Relaxed structures from a DFT study of interstitial H in amorphous InGaZnO4

They can include metastable forms and reference structures, such as a clean host or a free molecule. Learned potentials proposed many of the starting structures, and made any amorphous part.

A periodic cell (Ga24HIn24O96Zn24, charge +1), relaxed in HSE06:
169
Lattice="12.9318 0 0 0 12.9318 0 0 0 12.9318" pbc="T T T"
O 10.545 7.849 0.027
O 11.121 1.631 0.087
In 7.737 3.522 0.157
O 4.479 8.725 0.22
Zn 2.73 9.647 0.183
O 0.137 6.347 0.287
Zn 11.143 6.072 0.394
In 6.396 7.163 0.361
O 1.809 11.697 0.436
O 7.896 1.414 0.503
O 2.439 1.465 0.591
Ga 3.3 5.444 0.718
O 7.783 5.573 0.702
Ga 1.472 3.005 0.836
O 4.992 0.955 0.856
O 1.114 9.19 1.042
Ga 0.235 10.837 1.053
In 5.604 10.206 1.169
O 4.947 5.856 1.315
In 11.032 3.256 1.509
Ga 0.612 7.543 1.586
Ga 8.649 11.57 1.614
Zn 2.817 12.811 1.706
Zn 10.42 8.623 1.778
O 2.323 4.289 1.88
O 6.813 8.652 1.895
O 0.052 2.693 1.966
O 8.951 3.353 1.979
O 6.826 11.797 1.97
O 10.852 5.325 2.223
O 4.071 11.272 2.357
In 8.745 5.452 2.533
O 1.961 6.675 2.473
O 9.491 10.172 2.459
O 9.603 12.881 2.507
In 8.394 1.536 2.798
O 12.203 8.083 2.785
O 12.59 11.098 2.754
In 5.318 0.108 2.979
Zn 5.345 5.418 3.086
O 9.395 7.429 3.12
O 6.432 1.812 3.269
O 3.151 0.778 3.38
Ga 1.501 4.977 3.397
Zn 10.912 11.763 3.467
In 8.005 8.948 3.567
Ga 0.007 2.344 3.8
O 11.137 2.7 3.818
O 7.144 5.034 3.82
Zn 0.34 9.591 3.812
In 11.205 6.543 3.931
Ga 2.911 7.395 3.892
O 2.331 9.097 3.897
Zn 3.288 2.627 3.967
Ga 3.623 10.457 3.989
O 4.673 6.992 4.057
O 4.563 3.975 4.24
O 1.508 3.299 4.266
O 12.855 5.375 4.364
O 5.241 9.731 4.42
O 0.295 0.725 4.604
In 6.435 3.185 4.833
Ga 2.043 0.25 4.918
O 9.517 5.147 4.942
O 2.358 5.886 4.926
O 8.527 2.256 4.992
O 5.414 12.48 5.013
Ga 10.047 3.314 5.126
O 2.568 11.459 5.092
O 7.242 7.582 5.225
O 8.208 10.145 5.251
Ga 5.433 8.184 5.401
O 10.66 12.06 5.352
Ga 7.673 5.774 5.553
Zn 4.236 5.528 5.741
O 12.875 9.738 5.679
Zn 6.446 10.98 5.675
O 3.055 1.487 5.886
Ga 0.855 5.408 5.987
O 11.419 7.06 5.959
Zn 12.146 12.9 6.199
O 6.222 4.839 6.316
Ga 9.437 11.172 6.414
Zn 1.468 10.664 6.547
Zn 8.063 1.234 6.627
O 4.294 7.389 6.602
Ga 11.723 8.732 6.64
In 4.806 0.593 6.668
O 6.262 2.131 6.681
O 7.822 12.209 6.814
O 10.547 3.499 6.868
O 0.61 3.836 6.872
O 9.963 9.348 7.037
O 6.056 9.422 6.978
O 0.962 12.544 7.002
In 10.397 5.596 7.058
In 8.005 8.492 7.106
O 8.476 6.267 7.243
H 1.582 7.403 7.164
In 2.334 2.759 7.34
O 3.479 4.515 7.268
O 1.167 6.572 7.427
O 2.444 9.805 7.934
In 5.337 3.728 7.978
O 11.733 1.06 8.111
In 4.281 8.827 8.102
O 10.181 11.653 8.138
O 4.137 1.95 8.347
In 12.13 3.243 8.323
O 12.372 8.68 8.37
O 5.174 12.416 8.376
O 8.522 1.182 8.652
O 11.604 5.325 8.662
Zn 2.835 5.764 8.755
Ga 10.209 0.374 8.943
In 7.18 12.339 8.857
In 0.616 0.142 8.953
Zn 11.007 10.075 8.966
O 1.243 2.284 9.07
Zn 12.722 6.791 9.052
O 7.546 7.904 9.055
Zn 7.856 5.975 9.205
O 3.141 7.525 9.36
O 6.72 4.249 9.489
In 1.266 9.443 9.598
Ga 4.447 0.712 9.735
O 12.887 11.147 9.674
O 4.015 4.41 9.815
Zn 7.515 2.357 10.008
O 5.147 9.328 10.007
O 7.71 10.764 9.983
O 11.268 2.986 10.22
O 1.285 5.333 10.157
O 3.065 12.364 10.174
Ga 6.956 9.109 10.304
O 6.3 0.783 10.477
O 9.316 5.879 10.495
O 10.246 9.381 10.624
In 2.268 3.485 10.659
O 10.233 12.783 10.735
O 0.22 7.889 10.774
Zn 4.18 10.862 10.835
Ga 5.434 4.667 10.943
Ga 10.072 4.265 10.954
O 0.194 0.608 11.073
O 3.586 1.741 11.13
In 4.01 7.835 11.213
O 2.646 9.633 11.18
Zn 9.221 10.915 11.2
O 8.712 3.041 11.31
Zn 11.956 11.93 11.256
O 5.574 6.408 11.434
Zn 9.252 7.651 11.398
Ga 12.165 2.198 11.634
Ga 1.06 6.442 11.617
In 2.114 0.239 11.843
Zn 11.766 8.912 11.799
O 7.53 8.431 11.915
O 0.709 3.187 12.095
O 5.854 3.352 12.182
O 5.355 11.33 12.318
Zn 9.51 0.813 12.411
O 2.68 6.689 12.434
In 6.531 0.045 12.612
O 3.282 3.905 12.568
O 10.834 4.37 12.606
O 11.932 10.679 12.673
O 8.575 11.868 12.736
Ga 4.31 2.342 12.782

A periodic cell (Ga24HIn24O96Zn24, charge +1), relaxed in r2SCAN:
169
Lattice="12.9318 0 0 0 12.9318 0 0 0 12.9318" pbc="T T T"
O 10.545 7.844 0.043
O 11.13 1.608 0.096
In 7.738 3.515 0.133
O 4.589 8.645 0.182
Zn 2.728 9.136 0.213
Zn 11.119 6.055 0.345
O 0.143 6.266 0.331
In 6.401 7.178 0.35
O 7.928 1.404 0.482
O 1.662 11.835 0.478
O 2.504 1.522 0.623
O 7.796 5.587 0.651
O 5.039 0.98 0.842
Ga 1.484 3.041 0.836
Ga 3.284 5.48 0.765
O 1.07 9.142 1.035
Ga 0.222 10.824 1.039
In 5.591 10.222 1.16
O 4.964 5.85 1.311
In 11.029 3.252 1.502
Ga 0.562 7.49 1.631
Ga 8.657 11.56 1.604
Zn 10.417 8.616 1.794
Zn 2.689 12.802 1.762
O 2.389 4.254 1.939
O 6.821 8.663 1.893
O 0.067 2.729 1.976
O 8.937 3.356 1.97
O 6.835 11.8 1.967
O 10.82 5.327 2.177
O 4.054 11.285 2.328
O 2.007 6.662 2.427
In 8.719 5.463 2.5
O 9.501 10.169 2.476
O 9.616 12.873 2.502
In 8.385 1.526 2.791
O 12.187 8.06 2.834
O 12.576 11.055 2.755
In 5.292 0.131 2.929
Zn 5.342 5.411 3.084
O 6.412 1.843 3.25
O 9.394 7.429 3.151
O 3.119 0.762 3.387
Ga 1.533 4.943 3.447
Zn 10.917 11.749 3.462
In 7.989 8.96 3.575
Ga 0.009 2.37 3.814
O 11.126 2.696 3.816
O 7.144 5.044 3.822
O 2.335 9.119 3.844
Zn 0.348 9.588 3.816
Zn 3.308 2.608 3.922
In 11.175 6.485 3.935
Ga 2.884 7.408 3.892
Ga 3.638 10.476 3.968
O 4.644 6.968 4.076
O 4.53 3.998 4.25
O 1.539 3.266 4.322
O 12.815 5.282 4.256
O 5.263 9.729 4.382
O 0.264 0.728 4.602
In 6.419 3.186 4.843
Ga 2.006 0.242 4.962
O 8.519 2.26 4.987
O 9.548 5.167 4.974
O 2.243 5.974 4.963
O 5.405 12.487 4.985
Ga 10.047 3.309 5.137
O 2.576 11.45 5.093
O 7.227 7.585 5.223
O 8.215 10.133 5.286
O 10.683 12.037 5.348
Ga 5.422 8.193 5.394
Ga 7.668 5.78 5.559
Zn 4.181 5.561 5.726
O 0 9.652 5.695
Zn 6.455 11.014 5.662
O 3.047 1.503 5.867
Ga 0.62 5.604 5.985
O 11.719 6.863 6.038
Zn 12.134 12.922 6.215
O 6.221 4.843 6.318
Ga 9.468 11.139 6.405
Zn 1.477 10.65 6.54
Zn 8.078 1.231 6.62
O 4.286 7.415 6.613
In 4.78 0.59 6.662
O 6.267 2.114 6.694
Ga 11.797 8.64 6.672
O 7.835 12.207 6.797
O 10.505 3.459 6.901
O 0.524 3.97 6.852
O 10.033 9.246 6.963
O 6.055 9.469 6.959
O 0.994 12.548 6.956
In 10.383 5.559 7.132
In 8.008 8.508 7.101
In 2.265 2.847 7.224
O 3.485 4.541 7.243
O 8.477 6.284 7.249
H 1.6 7.447 7.275
O 1.21 6.59 7.508
In 5.322 3.716 7.972
O 2.452 9.869 7.962
O 11.756 1.002 8.077
In 4.295 8.897 8.086
O 10.184 11.588 8.133
O 4.089 1.956 8.332
In 12.133 3.204 8.321
O 12.404 8.629 8.414
O 5.136 12.393 8.375
O 8.546 1.168 8.636
Zn 2.834 5.791 8.704
O 11.561 5.29 8.77
In 7.162 12.339 8.839
In 0.704 0.111 8.945
Ga 10.226 0.336 8.926
O 1.23 2.317 9.003
O 7.497 7.911 9.045
Zn 11.074 10.06 8.978
Zn 12.745 6.729 9.118
Zn 7.808 5.988 9.222
O 3.105 7.564 9.329
O 6.727 4.241 9.48
In 1.292 9.4 9.63
Ga 4.415 0.717 9.717
O 12.894 11.119 9.667
O 4.01 4.447 9.794
Zn 7.533 2.349 9.97
O 5.141 9.369 10.01
O 7.739 10.769 9.966
O 11.235 2.923 10.198
O 1.284 5.365 10.178
O 2.991 12.378 10.159
Ga 6.957 9.139 10.306
O 6.293 0.795 10.443
O 9.288 5.89 10.491
In 2.266 3.492 10.622
O 10.25 9.348 10.606
O 10.246 12.757 10.723
O 0.212 7.877 10.833
Ga 10.079 4.269 10.9
Ga 5.439 4.645 10.931
Zn 4.107 10.872 10.896
O 0.182 0.614 11.036
O 3.58 1.758 11.128
In 4.079 7.795 11.129
Zn 9.253 10.895 11.192
O 8.711 3.05 11.276
O 2.649 9.597 11.252
Zn 11.98 11.923 11.256
O 5.629 6.393 11.387
Zn 9.253 7.651 11.389
Ga 12.151 2.194 11.63
Ga 1.065 6.435 11.665
Zn 11.76 8.908 11.809
In 2.091 0.281 11.875
O 7.547 8.457 11.911
O 0.717 3.163 12.082
O 5.835 3.346 12.184
O 5.356 11.332 12.295
Zn 9.529 0.785 12.396
O 2.685 6.791 12.484
In 6.542 0.056 12.575
O 3.254 3.968 12.554
O 10.864 4.347 12.554
O 11.891 10.668 12.673
O 8.585 11.845 12.719
Ga 4.28 2.364 12.808

A periodic cell (Ga24HIn24O96Zn24, charge +1), relaxed in HSE06:
169
Lattice="12.9318 0 0 0 12.9318 0 0 0 12.9318" pbc="T T T"
O 10.538 7.84 0.028
O 11.112 1.639 0.076
In 7.73 3.505 0.165
O 4.626 8.624 0.157
Zn 2.749 9.054 0.181
O 0.139 6.373 0.295
Zn 11.142 6.067 0.392
In 6.401 7.161 0.353
O 7.894 1.398 0.519
O 1.685 11.904 0.475
O 2.513 1.588 0.584
Ga 3.313 5.471 0.671
O 7.776 5.558 0.7
O 4.972 0.917 0.846
Ga 1.399 3.005 0.855
O 1.145 9.191 1.092
Ga 0.281 10.86 1.054
In 5.596 10.191 1.19
O 4.946 5.856 1.311
In 11.004 3.25 1.511
Ga 0.566 7.549 1.63
Ga 8.653 11.57 1.615
Zn 2.842 12.846 1.68
O 2.258 4.351 1.775
Zn 10.408 8.622 1.777
O 6.823 8.65 1.905
O 0.009 2.646 1.969
O 8.938 3.346 1.991
O 6.836 11.786 1.989
O 10.845 5.321 2.22
O 4.075 11.267 2.358
In 8.734 5.452 2.531
O 1.955 6.712 2.49
O 9.497 10.174 2.465
O 9.611 12.881 2.508
In 8.389 1.522 2.808
O 12.172 8.089 2.811
O 12.591 11.077 2.755
In 5.327 0.093 2.974
Zn 5.344 5.419 3.078
O 9.386 7.424 3.121
O 6.426 1.809 3.266
O 3.157 0.775 3.369
Ga 1.507 4.999 3.362
Zn 10.911 11.736 3.457
In 8.007 8.952 3.572
Ga 12.927 2.351 3.812
O 11.13 2.713 3.84
O 7.139 5.032 3.823
Zn 0.344 9.605 3.83
In 11.184 6.531 3.945
Ga 2.908 7.403 3.927
O 2.333 9.105 3.93
Zn 3.3 2.615 3.983
O 4.675 6.995 4.043
Ga 3.624 10.467 3.994
O 1.519 3.309 4.19
O 4.562 3.975 4.221
O 12.859 5.382 4.341
O 5.247 9.737 4.41
O 0.298 0.736 4.612
In 6.428 3.182 4.83
Ga 2.046 0.249 4.888
O 9.511 5.152 4.946
O 2.361 5.872 4.917
O 8.517 2.256 5
O 5.412 12.477 5.012
Ga 10.032 3.32 5.142
O 2.572 11.466 5.109
O 7.239 7.58 5.23
O 8.212 10.141 5.256
O 10.66 12.046 5.345
Ga 5.433 8.188 5.385
Ga 7.665 5.772 5.557
Zn 4.243 5.53 5.732
O 12.878 9.741 5.696
Zn 6.454 10.984 5.671
O 3.049 1.492 5.865
Ga 0.853 5.388 5.967
O 11.416 7.055 5.968
Zn 12.14 12.888 6.191
O 6.205 4.841 6.315
Ga 9.441 11.166 6.417
Zn 8.051 1.232 6.636
O 4.253 7.422 6.563
Ga 11.723 8.729 6.648
Zn 1.463 10.674 6.566
In 4.792 0.584 6.664
O 6.247 2.127 6.676
O 0.595 3.803 6.824
O 7.825 12.205 6.818
O 10.52 3.511 6.885
O 9.961 9.338 7.045
O 6.058 9.424 6.97
O 0.944 12.548 7.021
In 10.384 5.607 7.082
H 1.6 7.372 7.143
In 8.003 8.483 7.112
O 3.467 4.492 7.229
In 2.322 2.74 7.335
O 8.458 6.255 7.252
O 1.172 6.549 7.412
In 5.323 3.71 7.976
O 2.444 9.841 7.968
O 11.707 1.07 8.108
In 4.282 8.866 8.071
O 10.2 11.651 8.132
O 4.113 1.918 8.341
In 12.121 3.246 8.31
O 12.384 8.686 8.373
O 5.161 12.398 8.363
O 8.507 1.172 8.661
O 11.634 5.333 8.651
Zn 2.837 5.752 8.701
Ga 10.193 0.368 8.946
In 7.162 12.331 8.856
In 0.565 0.153 8.956
Zn 12.734 6.808 9.048
Zn 11.016 10.076 8.974
O 1.219 2.304 9.065
O 7.523 7.888 9.053
Zn 7.808 5.952 9.226
O 3.179 7.504 9.296
O 6.702 4.208 9.498
In 1.277 9.47 9.634
Ga 4.433 0.678 9.739
O 12.886 11.152 9.702
O 4.011 4.395 9.754
Zn 7.494 2.35 10.022
O 5.156 9.338 9.992
O 7.733 10.755 9.962
O 11.259 3.002 10.21
O 1.311 5.37 10.18
O 3.092 12.331 10.245
Ga 6.967 9.116 10.297
O 6.284 0.756 10.478
O 9.308 5.867 10.479
In 2.264 3.5 10.641
O 10.243 9.374 10.623
O 10.237 12.775 10.737
O 0.217 7.909 10.778
Zn 4.153 10.817 10.949
Ga 10.055 4.258 10.957
Ga 5.368 4.587 10.975
O 0.175 0.634 11.061
O 3.565 1.758 11.111
In 4.111 7.768 11.096
O 2.665 9.545 11.228
Zn 9.227 10.914 11.2
O 8.714 3.018 11.323
Zn 11.961 11.939 11.295
O 5.601 6.332 11.417
Zn 9.256 7.639 11.383
Ga 12.149 2.222 11.626
Ga 1.063 6.479 11.626
In 2.094 0.291 11.846
Zn 11.755 8.918 11.808
O 7.536 8.409 11.896
O 0.714 3.196 12.09
O 5.874 3.265 12.171
O 5.412 11.284 12.337
Zn 9.503 0.811 12.406
O 3.415 4.022 12.439
O 2.68 6.82 12.466
In 6.528 0.038 12.615
O 10.845 4.365 12.6
O 11.956 10.661 12.689
O 8.583 11.863 12.737
Ga 4.279 2.34 12.788

A periodic cell (Ga24HIn24O96Zn24, charge +1), relaxed in r2SCAN:
169
Lattice="12.9318 0 0 0 12.9318 0 0 0 12.9318" pbc="T T T"
O 10.531 7.849 0.024
O 11.112 1.612 0.097
In 7.761 3.525 0.133
O 4.438 8.719 0.244
Zn 2.705 9.665 0.227
O 0.11 6.234 0.339
Zn 11.087 6.068 0.392
In 6.371 7.162 0.377
O 7.925 1.407 0.475
O 1.764 11.664 0.462
O 2.432 1.439 0.615
O 7.779 5.586 0.687
O 5.025 0.973 0.841
Ga 1.478 2.997 0.839
Ga 3.273 5.432 0.758
O 1.035 9.141 0.956
Ga 0.167 10.796 1.033
In 5.597 10.225 1.118
O 4.933 5.838 1.328
In 11.028 3.261 1.507
Ga 0.563 7.511 1.577
Ga 8.66 11.572 1.564
Zn 10.417 8.625 1.768
Zn 2.684 12.782 1.77
O 2.351 4.239 1.935
O 6.79 8.664 1.887
O 6.826 11.821 1.9
O 0.054 2.701 1.978
O 8.941 3.363 1.981
O 10.849 5.339 2.24
O 4.062 11.305 2.306
O 1.942 6.648 2.44
O 9.512 10.186 2.434
In 8.732 5.462 2.532
O 9.613 12.867 2.494
In 8.398 1.526 2.786
O 12.191 8.092 2.796
O 12.587 11.068 2.759
In 5.287 0.158 2.914
Zn 5.335 5.395 3.094
O 9.367 7.45 3.108
O 6.427 1.855 3.228
O 3.101 0.798 3.376
Ga 1.451 4.979 3.397
Zn 10.874 11.69 3.456
In 7.983 8.977 3.554
O 2.388 9.107 3.742
Ga 12.918 2.334 3.812
O 11.115 2.704 3.82
O 7.134 5.048 3.842
Ga 2.908 7.385 3.848
Zn 0.39 9.586 3.788
Zn 3.248 2.651 3.946
Ga 3.657 10.468 3.931
In 11.162 6.585 3.974
O 4.675 7 4.039
O 1.464 3.319 4.31
O 4.545 3.973 4.255
O 12.828 5.432 4.413
O 5.28 9.746 4.377
O 0.274 0.708 4.6
In 6.427 3.177 4.839
O 2.377 5.869 4.897
Ga 2.026 0.251 4.957
O 8.52 2.266 4.998
O 9.518 5.184 4.97
O 5.424 12.518 4.957
Ga 10.039 3.337 5.134
O 2.627 11.467 5.063
O 8.216 10.249 5.156
O 7.231 7.607 5.257
Ga 5.409 8.196 5.367
O 10.715 11.967 5.354
Ga 7.656 5.785 5.575
Zn 6.451 11.02 5.619
Zn 4.224 5.532 5.74
O 0.27 9.546 5.691
O 3.075 1.511 5.865
Ga 0.912 5.336 6.006
O 11.195 7.306 6
Zn 12.152 12.889 6.216
O 6.18 4.856 6.325
Ga 9.389 11.178 6.376
In 4.815 0.586 6.65
Zn 8.076 1.262 6.645
O 4.354 7.37 6.628
H 10.216 8.636 6.564
Zn 1.6 10.697 6.558
O 6.265 2.14 6.706
Ga 12.741 8.133 6.696
O 7.792 12.233 6.795
O 10.521 3.516 6.881
O 0.58 3.763 6.872
O 1.032 12.574 6.948
O 6.001 9.505 6.967
In 10.4 5.642 7.093
O 0.838 6.671 7.244
In 7.795 8.422 7.236
O 9.727 9.264 7.153
O 3.392 4.559 7.279
O 8.431 6.244 7.293
In 2.315 2.727 7.35
In 5.303 3.749 7.984
O 2.512 9.968 8.038
O 11.762 0.986 8.076
In 4.246 8.839 8.099
O 10.154 11.58 8.099
O 4.122 1.964 8.348
In 12.098 3.183 8.322
O 12.43 8.632 8.433
O 5.14 12.406 8.381
O 8.547 1.163 8.636
Zn 2.829 5.799 8.743
O 11.512 5.264 8.761
Zn 11.017 9.961 8.837
In 7.167 12.318 8.85
Ga 10.227 0.312 8.905
In 0.725 0.07 8.964
O 1.24 2.25 9.099
Zn 12.781 6.63 9.128
O 7.326 7.799 9.14
Zn 7.815 5.914 9.25
O 3.011 7.563 9.361
O 6.702 4.228 9.506
In 1.259 9.366 9.607
O 12.887 11.114 9.642
Ga 4.431 0.714 9.726
O 3.997 4.441 9.82
O 7.708 10.698 9.931
Zn 7.524 2.341 9.979
O 5.082 9.334 10.027
O 1.256 5.332 10.137
O 2.961 12.397 10.107
O 11.259 2.924 10.224
O 6.305 0.782 10.448
Ga 6.884 9.101 10.365
O 9.279 5.883 10.524
O 10.239 9.33 10.557
In 2.259 3.465 10.651
O 10.225 12.747 10.701
O 0.189 7.826 10.835
Zn 4.094 10.886 10.782
Ga 10.091 4.265 10.911
Ga 5.422 4.68 10.957
O 0.18 0.566 11.086
O 3.601 1.724 11.143
Zn 9.24 10.876 11.145
In 3.947 7.843 11.229
O 2.603 9.651 11.218
Zn 11.947 11.88 11.205
O 8.718 3.037 11.269
O 5.538 6.428 11.44
Zn 9.229 7.653 11.401
Ga 12.166 2.15 11.639
Ga 1.02 6.385 11.667
Zn 11.746 8.894 11.769
In 2.104 0.221 11.869
O 7.522 8.462 11.961
O 0.695 3.178 12.097
O 5.848 3.366 12.19
O 5.309 11.348 12.245
Zn 9.517 0.8 12.36
O 2.654 6.653 12.446
In 6.543 0.038 12.582
O 3.247 3.89 12.585
O 10.794 4.368 12.598
O 11.85 10.665 12.659
O 8.574 11.842 12.676
Ga 4.317 2.349 12.793

A periodic cell (Ga24HIn24O96Zn24, charge +1), relaxed in HSE06:
169
Lattice="12.9318 0 0 0 12.9318 0 0 0 12.9318" pbc="T T T"
O 10.531 7.841 0.016
O 11.101 1.629 0.077
In 7.74 3.511 0.145
O 4.462 8.716 0.23
Zn 2.713 9.632 0.211
O 0.119 6.292 0.322
Zn 11.115 6.068 0.407
In 6.364 7.152 0.38
O 1.781 11.687 0.444
O 7.903 1.402 0.483
O 2.426 1.456 0.587
Ga 3.28 5.425 0.738
O 7.753 5.563 0.705
O 4.993 0.952 0.845
Ga 1.458 2.999 0.836
O 1.072 9.166 1.014
Ga 0.201 10.817 1.033
In 5.602 10.208 1.142
O 4.92 5.85 1.338
In 11.018 3.26 1.502
Ga 0.572 7.531 1.589
Ga 8.648 11.575 1.573
Zn 2.766 12.804 1.72
Zn 10.416 8.622 1.761
O 2.297 4.277 1.9
O 6.786 8.652 1.901
O 6.823 11.811 1.918
O 0.031 2.678 1.96
O 8.94 3.354 1.975
O 10.839 5.335 2.248
O 4.078 11.296 2.327
O 9.503 10.182 2.415
In 8.731 5.456 2.525
O 1.92 6.666 2.48
O 9.597 12.874 2.493
O 12.585 11.076 2.747
In 8.401 1.533 2.793
O 12.18 8.091 2.792
In 5.308 0.138 2.939
Zn 5.337 5.405 3.101
O 9.364 7.441 3.103
O 6.441 1.829 3.248
O 3.126 0.807 3.365
Ga 1.442 4.994 3.4
Zn 10.868 11.69 3.439
In 7.996 8.968 3.549
Ga 12.911 2.328 3.793
O 11.115 2.708 3.82
O 7.144 5.045 3.837
O 2.389 9.104 3.785
Zn 0.39 9.6 3.788
Ga 2.901 7.383 3.877
Zn 3.243 2.66 3.96
In 11.16 6.59 3.967
Ga 3.648 10.469 3.95
O 4.665 6.993 4.061
O 4.558 3.966 4.247
O 1.452 3.32 4.273
O 12.822 5.445 4.42
O 5.258 9.74 4.407
O 0.289 0.713 4.587
In 6.431 3.18 4.829
Ga 2.042 0.263 4.911
O 2.373 5.856 4.909
O 8.523 2.272 5
O 9.516 5.188 4.968
O 5.414 12.511 4.973
Ga 10.038 3.345 5.13
O 8.21 10.271 5.11
O 2.616 11.482 5.065
O 7.235 7.603 5.264
O 10.7 11.965 5.338
Ga 5.416 8.189 5.376
Ga 7.661 5.78 5.57
Zn 6.447 11.004 5.624
Zn 4.229 5.529 5.749
O 0.253 9.57 5.688
O 3.057 1.506 5.874
Ga 0.899 5.351 6.01
O 11.178 7.326 5.985
Zn 12.152 12.868 6.181
O 6.198 4.837 6.319
Ga 9.377 11.171 6.355
H 10.187 8.634 6.546
In 4.804 0.593 6.645
Zn 8.053 1.248 6.636
O 4.375 7.364 6.64
Zn 1.594 10.714 6.569
O 6.252 2.136 6.682
Ga 12.719 8.162 6.687
O 7.796 12.219 6.8
O 10.538 3.543 6.864
O 0.607 3.779 6.886
O 6.011 9.483 6.983
O 0.99 12.569 6.973
In 10.401 5.66 7.073
O 9.686 9.257 7.125
O 0.82 6.705 7.216
O 3.424 4.539 7.287
O 8.434 6.231 7.291
In 7.781 8.389 7.251
In 2.325 2.729 7.364
In 5.316 3.73 7.973
O 2.506 9.931 8.028
O 11.719 1.018 8.084
In 4.243 8.826 8.105
O 10.165 11.571 8.075
O 4.13 1.958 8.345
In 12.088 3.219 8.311
O 12.428 8.668 8.424
O 5.153 12.426 8.359
O 8.524 1.138 8.642
O 11.537 5.296 8.709
Zn 2.873 5.775 8.768
Zn 10.977 9.938 8.828
In 7.153 12.304 8.844
In 0.626 0.119 8.944
Ga 10.204 0.292 8.897
O 1.234 2.255 9.092
Zn 12.811 6.649 9.104
O 7.359 7.788 9.156
Zn 7.824 5.893 9.254
O 3.063 7.537 9.361
O 6.687 4.208 9.503
In 1.258 9.412 9.61
Ga 4.439 0.71 9.732
O 12.92 11.152 9.66
O 3.992 4.414 9.828
O 7.696 10.699 9.932
Zn 7.518 2.321 9.999
O 5.098 9.314 10.023
O 1.27 5.344 10.146
O 11.269 2.97 10.222
O 3.055 12.371 10.175
Ga 6.893 9.09 10.368
O 6.294 0.763 10.465
O 9.29 5.867 10.522
O 10.231 9.34 10.562
In 2.25 3.47 10.66
O 10.226 12.736 10.693
O 0.206 7.853 10.813
Zn 4.136 10.855 10.83
Ga 10.076 4.256 10.943
Ga 5.411 4.655 10.962
O 0.18 0.591 11.08
O 3.581 1.741 11.128
Zn 9.224 10.889 11.142
In 3.968 7.827 11.222
O 2.619 9.621 11.209
Zn 11.954 11.891 11.213
O 8.703 3.039 11.289
Zn 9.227 7.642 11.403
O 5.532 6.398 11.454
Ga 12.162 2.172 11.63
Ga 1.036 6.422 11.655
In 2.099 0.227 11.845
Zn 11.739 8.897 11.764
O 7.515 8.435 11.961
O 0.692 3.19 12.095
O 5.84 3.348 12.197
O 5.362 11.315 12.283
Zn 9.513 0.784 12.382
O 2.662 6.665 12.449
In 6.529 0.035 12.603
O 3.26 3.893 12.579
O 10.801 4.371 12.613
O 11.897 10.663 12.654
O 8.579 11.853 12.689
Ga 4.297 2.334 12.783
